Relaxed crystal structures

Mg2HgSeS2 (Cmc21), relaxed in r2SCAN+rVV10:
{"group": "Cmc2_1", "cell": {"a": 12.361, "b": 7.115, "c": 6.696}, "sites": [["Mg", "8b", 0.1745, 0.1605, 0], ["Hg", "4a", 0, 0.3183, 0.4853], ["Se", "4a", 0, 0.3203, 0.8834], ["S", "8b", 0.1748, 0.158, 0.3651]]}

Mg2CdTeS2 (Cmc21), relaxed in r2SCAN+rVV10:
{"group": "Cmc2_1", "cell": {"a": 12.753, "b": 7.251, "c": 6.812}, "sites": [["Mg", "8b", 0.1839, 0.1502, 0], ["Cd", "4a", 0, 0.3046, 0.4559], ["Te", "4a", 0, 0.3156, 0.87], ["S", "8b", 0.1762, 0.1599, 0.3597]]}

Ca2CdSeS2 (Cmcm), relaxed in r2SCAN+rVV10:
{"group": "Cmcm", "cell": {"a": 13.789, "b": 8.43, "c": 5.66}, "sites": [["Ca", "8g", 0.1679, 0.1641, 0.25], ["Cd", "4c", 0, 0.6768, 0.25], ["Se", "4c", 0, 0.3572, 0.25], ["S", "8g", 0.1625, 0.837, 0.25]]}

HgZn2SeS2 (Cmc21), relaxed in r2SCAN+rVV10:
{"group": "Cmc2_1", "cell": {"a": 11.981, "b": 6.856, "c": 6.474}, "sites": [["Zn", "8b", 0.1765, 0.1579, 0], ["Hg", "4a", 0, 0.3156, 0.4841], ["Se", "4a", 0, 0.3065, 0.8939], ["S", "8b", 0.181, 0.1542, 0.3601]]}
